Relaxed surfaces of CuAl2O4 (Fd-3m)

Miller indices refer to the conventional cell with roughly a = 8.1 Å. A slab's termination, or an adsorbate's site, needn't be the most stable one. Unless it was free, the lattice is the bulk crystal's, which may come from another functional.

A (311) slab (32 Al, 16 Cu and 64 O atoms), relaxed in RPBE:
112
Lattice="10.2 0 0 3.2879 11.1057 0 0 0 24.0209" pbc="T T F"
Al 6.085 5.71 7.524
O 1.034 1.098 7.571
O 7.568 6.566 7.611
O 9.284 9.038 7.628
O 6.124 0.863 7.665
O 6.769 4.148 7.74
O 2.182 6.834 7.726
O 1.581 3.94 7.786
O 4.472 6.192 7.816
Cu 10.651 7.679 7.909
O 3.425 9.559 7.858
Cu 9.544 1.731 8.172
Al 2.869 5.152 8.198
Al 3.627 7.826 8.234
Al 2.297 2.262 8.356
Cu 5.768 2.51 8.367
Al 4.911 10.63 8.377
Al 8.313 5.073 8.482
Cu 7.666 8.587 8.512
Al 10.094 10.511 8.473
O 3.104 0.613 8.707
O 3.894 3.393 8.721
O 5.771 8.938 8.837
O 8.45 0.346 9.046
O 9.157 3.465 8.987
O 9.914 5.902 8.988
O 11.129 9.021 9.225
Al 10.877 4.297 9.489
Al 12.722 9.89 9.598
O 2.408 5.15 9.99
O 3.523 8.133 10.047
Cu 4.292 0.214 10.125
O 1.653 2.719 10.057
O 4.167 10.626 10.11
O 9.476 10.738 10.24
O 6.811 2.439 10.333
O 7.736 5.269 10.251
O 8.596 8.091 10.391
Al 3.321 3.548 10.646
Al 5.14 9.044 10.675
Al 8.373 3.496 10.796
Cu 5.952 5.768 10.827
Al 9.312 6.352 10.796
Al 7.62 0.763 10.856
Al 10.184 9.077 10.936
Cu 0.72 1.261 11.093
Cu 2.49 6.818 11.137
O 9.968 4.561 11.183
O 4.147 1.929 11.349
O 11.752 10.17 11.281
O 4.897 4.334 11.396
O 6.672 9.972 11.428
O 9.047 1.873 11.476
O 10.789 7.338 11.517
O 6.009 7.536 11.459
Al 5.822 2.673 11.964
Al 7.666 8.427 12.052
O 2.699 3.763 12.497
O 4.441 9.227 12.539
O 6.816 1.128 12.586
O 7.48 3.564 12.556
O 8.592 6.766 12.619
O 1.736 0.93 12.734
O 9.341 9.17 12.666
O 3.521 6.539 12.833
Cu 10.999 4.282 12.877
Cu 12.768 9.84 12.922
Al 3.304 2.023 13.079
Al 4.176 4.748 13.219
Cu 7.537 5.332 13.19
Al 5.116 7.604 13.22
Al 5.869 10.337 13.159
Al 8.348 2.056 13.34
Al 10.168 7.552 13.368
O 4.891 3.008 13.624
O 6.677 8.662 13.682
O 4.012 0.362 13.775
O 5.753 5.831 13.764
O 9.322 0.474 13.905
Cu 9.196 10.887 13.889
O 9.965 2.968 13.969
O 11.081 5.951 14.026
O 11.836 8.382 13.958
Al 0.766 1.21 14.417
Al 2.612 6.803 14.527
O 2.359 2.08 14.791
O 3.575 5.198 15.027
O 4.332 7.636 15.029
O 5.037 10.754 14.969
O 7.714 2.159 15.176
O 9.595 7.707 15.295
O 10.384 10.487 15.307
Al 3.394 0.588 15.541
Cu 5.821 2.511 15.503
Al 5.176 6.026 15.533
Al 8.576 0.472 15.638
Cu 7.721 8.589 15.648
Al 11.193 8.839 15.658
Al 9.868 3.277 15.782
Al 10.619 5.952 15.817
Cu 3.944 9.369 15.844
Cu 2.838 3.421 16.106
O 10.063 1.543 16.158
O 9.018 4.908 16.2
O 11.908 7.162 16.229
O 11.31 4.269 16.291
O 6.721 6.95 16.275
O 7.363 10.236 16.35
O 4.204 2.061 16.387
O 5.92 4.533 16.405
O 12.455 10.004 16.444
Al 7.404 5.387 16.49

A (311) slab with O added as an adsorbate (32 Al, 16 Cu and 65 O atoms, net moment 1.4 μB), relaxed in RPBE with the first 73 atoms held:
113
Lattice="10.2 0 0 3.2879 11.1057 0 0 0 24.0209" pbc="T T F"
O 1.034 1.098 6.321
Al 6.085 5.71 6.274
O 6.124 0.863 6.415
O 7.568 6.566 6.361
O 9.284 9.038 6.378
O 1.581 3.94 6.536
O 6.769 4.148 6.49
O 2.182 6.834 6.476
O 4.472 6.192 6.566
O 3.425 9.559 6.608
Cu 10.651 7.679 6.659
Cu 9.544 1.731 6.922
Al 2.869 5.152 6.948
Al 3.627 7.826 6.984
Al 2.297 2.262 7.106
Cu 5.768 2.51 7.117
Al 4.911 10.63 7.127
Al 8.313 5.073 7.232
Al 10.094 10.511 7.223
Cu 7.666 8.587 7.262
O 3.104 0.613 7.457
O 3.894 3.393 7.471
O 5.771 8.938 7.587
O 9.157 3.465 7.737
O 9.914 5.902 7.738
O 8.45 0.346 7.796
O 11.129 9.021 7.975
Al 10.877 4.297 8.239
Al 12.722 9.89 8.348
O 2.408 5.15 8.74
O 1.653 2.719 8.807
O 3.523 8.133 8.797
Cu 4.292 0.214 8.875
O 4.167 10.626 8.86
O 7.736 5.269 9.001
O 9.476 10.738 8.99
O 6.811 2.439 9.083
O 8.596 8.091 9.141
Al 3.321 3.548 9.396
Al 5.14 9.044 9.425
Al 8.373 3.496 9.546
Al 9.312 6.352 9.546
Al 7.62 0.763 9.606
Cu 5.952 5.768 9.577
Al 10.184 9.077 9.686
Cu 0.72 1.261 9.843
O 9.968 4.561 9.933
Cu 2.49 6.818 9.887
O 11.752 10.17 10.031
O 4.147 1.929 10.099
O 4.897 4.334 10.146
O 9.047 1.873 10.226
O 6.009 7.536 10.209
O 6.672 9.972 10.178
O 10.789 7.338 10.267
Al 5.822 2.673 10.714
Al 7.666 8.427 10.802
O 2.699 3.763 11.247
O 6.816 1.128 11.336
O 7.48 3.564 11.306
O 4.441 9.227 11.289
O 8.592 6.766 11.369
O 9.341 9.17 11.416
O 1.736 0.93 11.484
Cu 10.999 4.282 11.627
O 3.521 6.539 11.583
Cu 12.768 9.84 11.672
Al 3.304 2.023 11.829
Al 5.869 10.337 11.909
Al 4.176 4.748 11.969
Al 5.116 7.604 11.97
Al 8.348 2.056 12.09
Al 10.168 7.552 12.118
Cu 7.698 5.256 12.274
O 4.01 0.398 12.448
O 4.889 3.014 12.369
O 6.658 8.683 12.434
O 5.77 5.836 12.46
O 10.034 2.847 12.582
O 9.336 0.441 12.652
O 11.894 8.397 12.691
O 11.116 5.964 12.758
Cu 9.038 10.911 13.001
Al 0.772 1.213 13.171
Al 2.596 6.757 13.318
O 2.367 2.094 13.518
O 3.629 5.179 13.815
O 4.358 7.617 13.774
O 5.125 10.766 13.782
O 7.78 2.209 13.943
O 8.744 4.863 13.956
O 9.643 7.798 13.972
O 10.485 10.508 14.07
Al 3.457 0.687 14.238
Al 9.665 3.29 14.328
Al 5.309 6.012 14.27
Cu 7.612 8.59 14.278
Al 8.635 0.492 14.402
Cu 5.868 2.763 14.353
Al 11.21 8.82 14.395
Cu 3.959 9.341 14.56
O 7.94 10.434 14.598
Al 10.436 6.034 14.736
O 10.081 1.579 14.847
Cu 2.691 3.495 14.799
O 6.772 7.017 14.908
O 11.119 4.252 14.958
O 11.91 7.158 14.955
O 4.164 2.206 15.126
O 6.161 4.643 15.199
O 12.487 10.003 15.18
Al 7.733 5.568 15.331
O 9.253 5.873 16.154

A (311) slab with Cl added as an adsorbate (32 Al, 1 Cl, 16 Cu and 64 O atoms, net moment 0.1 μB), relaxed in RPBE with the first 73 atoms held:
113
Lattice="10.2 0 0 3.2879 11.1057 0 0 0 24.0209" pbc="T T F"
O 1.034 1.098 6.321
Al 6.085 5.71 6.274
O 6.124 0.863 6.415
O 7.568 6.566 6.361
O 9.284 9.038 6.378
O 1.581 3.94 6.536
O 6.769 4.148 6.49
O 2.182 6.834 6.476
O 4.472 6.192 6.566
O 3.425 9.559 6.608
Cu 10.651 7.679 6.659
Cu 9.544 1.731 6.922
Al 2.869 5.152 6.948
Al 3.627 7.826 6.984
Al 2.297 2.262 7.106
Cu 5.768 2.51 7.117
Al 4.911 10.63 7.127
Al 8.313 5.073 7.232
Al 10.094 10.511 7.223
Cu 7.666 8.587 7.262
O 3.104 0.613 7.457
O 3.894 3.393 7.471
O 5.771 8.938 7.587
O 9.157 3.465 7.737
O 9.914 5.902 7.738
O 8.45 0.346 7.796
O 11.129 9.021 7.975
Al 10.877 4.297 8.239
Al 12.722 9.89 8.348
O 2.408 5.15 8.74
O 1.653 2.719 8.807
O 3.523 8.133 8.797
Cu 4.292 0.214 8.875
O 4.167 10.626 8.86
O 7.736 5.269 9.001
O 9.476 10.738 8.99
O 6.811 2.439 9.083
O 8.596 8.091 9.141
Al 3.321 3.548 9.396
Al 5.14 9.044 9.425
Al 8.373 3.496 9.546
Al 9.312 6.352 9.546
Al 7.62 0.763 9.606
Cu 5.952 5.768 9.577
Al 10.184 9.077 9.686
Cu 0.72 1.261 9.843
O 9.968 4.561 9.933
Cu 2.49 6.818 9.887
O 11.752 10.17 10.031
O 4.147 1.929 10.099
O 4.897 4.334 10.146
O 9.047 1.873 10.226
O 6.009 7.536 10.209
O 6.672 9.972 10.178
O 10.789 7.338 10.267
Al 5.822 2.673 10.714
Al 7.666 8.427 10.802
O 2.699 3.763 11.247
O 6.816 1.128 11.336
O 7.48 3.564 11.306
O 4.441 9.227 11.289
O 8.592 6.766 11.369
O 9.341 9.17 11.416
O 1.736 0.93 11.484
Cu 10.999 4.282 11.627
O 3.521 6.539 11.583
Cu 12.768 9.84 11.672
Al 3.304 2.023 11.829
Al 5.869 10.337 11.909
Al 4.176 4.748 11.969
Al 5.116 7.604 11.97
Al 8.348 2.056 12.09
Al 10.168 7.552 12.118
Cu 7.576 5.315 11.989
O 4.01 0.385 12.448
O 4.887 3.013 12.359
O 6.659 8.663 12.44
O 5.777 5.831 12.471
O 9.355 0.476 12.655
O 9.97 2.959 12.681
O 11.103 5.943 12.739
O 11.884 8.372 12.694
Cu 9.03 10.871 13.001
Al 0.782 1.236 13.188
Al 2.637 6.777 13.301
O 2.381 2.097 13.524
O 3.623 5.183 13.781
O 4.372 7.612 13.773
O 5.121 10.766 13.78
O 7.766 2.19 13.958
O 9.657 7.716 14.02
O 10.485 10.475 14.063
Al 3.455 0.642 14.237
Al 5.297 5.98 14.269
Cu 7.57 8.503 14.317
Al 8.631 0.488 14.398
Cu 5.875 2.648 14.375
Al 11.217 8.795 14.403
Al 9.738 3.302 14.491
Al 10.553 5.957 14.527
Cu 3.973 9.343 14.569
O 7.914 10.352 14.584
O 8.936 4.957 14.739
Cu 2.785 3.455 14.842
O 10.093 1.566 14.886
O 11.249 4.258 14.991
O 6.752 6.922 15.008
O 11.927 7.12 14.953
O 4.19 2.112 15.147
O 6.022 4.534 15.139
O 12.486 9.988 15.171
Al 7.477 5.417 15.69
Cl 7.983 5.421 17.769

A (311) slab (32 Al, 16 Cu and 64 O atoms, net moment 0.2 μB), relaxed in RPBE with the first 73 atoms held:
112
Lattice="10.2 0 0 3.2879 11.1057 0 0 0 24.0209" pbc="T T F"
O 1.034 1.098 6.321
Al 6.085 5.71 6.274
O 6.124 0.863 6.415
O 7.568 6.566 6.361
O 9.284 9.038 6.378
O 1.581 3.94 6.536
O 6.769 4.148 6.49
O 2.182 6.834 6.476
O 4.472 6.192 6.566
O 3.425 9.559 6.608
Cu 10.651 7.679 6.659
Cu 9.544 1.731 6.922
Al 2.869 5.152 6.948
Al 3.627 7.826 6.984
Al 2.297 2.262 7.106
Cu 5.768 2.51 7.117
Al 4.911 10.63 7.127
Al 8.313 5.073 7.232
Al 10.094 10.511 7.223
Cu 7.666 8.587 7.262
O 3.104 0.613 7.457
O 3.894 3.393 7.471
O 5.771 8.938 7.587
O 9.157 3.465 7.737
O 9.914 5.902 7.738
O 8.45 0.346 7.796
O 11.129 9.021 7.975
Al 10.877 4.297 8.239
Al 12.722 9.89 8.348
O 2.408 5.15 8.74
O 1.653 2.719 8.807
O 3.523 8.133 8.797
Cu 4.292 0.214 8.875
O 4.167 10.626 8.86
O 7.736 5.269 9.001
O 9.476 10.738 8.99
O 6.811 2.439 9.083
O 8.596 8.091 9.141
Al 3.321 3.548 9.396
Al 5.14 9.044 9.425
Al 8.373 3.496 9.546
Al 9.312 6.352 9.546
Al 7.62 0.763 9.606
Cu 5.952 5.768 9.577
Al 10.184 9.077 9.686
Cu 0.72 1.261 9.843
O 9.968 4.561 9.933
Cu 2.49 6.818 9.887
O 11.752 10.17 10.031
O 4.147 1.929 10.099
O 4.897 4.334 10.146
O 9.047 1.873 10.226
O 6.009 7.536 10.209
O 6.672 9.972 10.178
O 10.789 7.338 10.267
Al 5.822 2.673 10.714
Al 7.666 8.427 10.802
O 2.699 3.763 11.247
O 6.816 1.128 11.336
O 7.48 3.564 11.306
O 4.441 9.227 11.289
O 8.592 6.766 11.369
O 9.341 9.17 11.416
O 1.736 0.93 11.484
Cu 10.999 4.282 11.627
O 3.521 6.539 11.583
Cu 12.768 9.84 11.672
Al 3.304 2.023 11.829
Al 5.869 10.337 11.909
Al 4.176 4.748 11.969
Al 5.116 7.604 11.97
Al 8.348 2.056 12.09
Al 10.168 7.552 12.118
Cu 7.543 5.328 11.934
O 4.005 0.386 12.447
O 4.894 3.013 12.378
O 6.658 8.661 12.444
O 5.762 5.835 12.514
O 9.366 0.485 12.66
O 9.967 2.982 12.723
O 11.868 8.37 12.696
O 11.103 5.936 12.766
Cu 9.034 10.881 12.992
Al 0.795 1.225 13.176
Al 2.625 6.794 13.27
O 2.38 2.106 13.524
O 3.582 5.188 13.769
O 4.345 7.63 13.775
O 5.12 10.77 13.78
O 7.73 2.157 13.938
O 9.67 7.679 14.057
O 10.483 10.467 14.062
Al 3.442 0.638 14.234
Cu 5.829 2.502 14.267
Al 5.168 6.014 14.279
Cu 7.551 8.56 14.293
Al 8.62 0.488 14.386
Al 11.222 8.802 14.406
Al 9.877 3.293 14.534
Al 10.633 5.978 14.562
Cu 3.96 9.369 14.582
O 7.904 10.371 14.606
O 10.095 1.558 14.913
Cu 2.837 3.436 14.875
O 9.023 4.916 14.946
O 6.722 6.964 15.007
O 11.973 7.146 14.977
O 11.312 4.286 15.052
O 4.197 2.061 15.168
O 5.924 4.552 15.17
Al 7.413 5.399 15.226
O 12.475 10.004 15.193
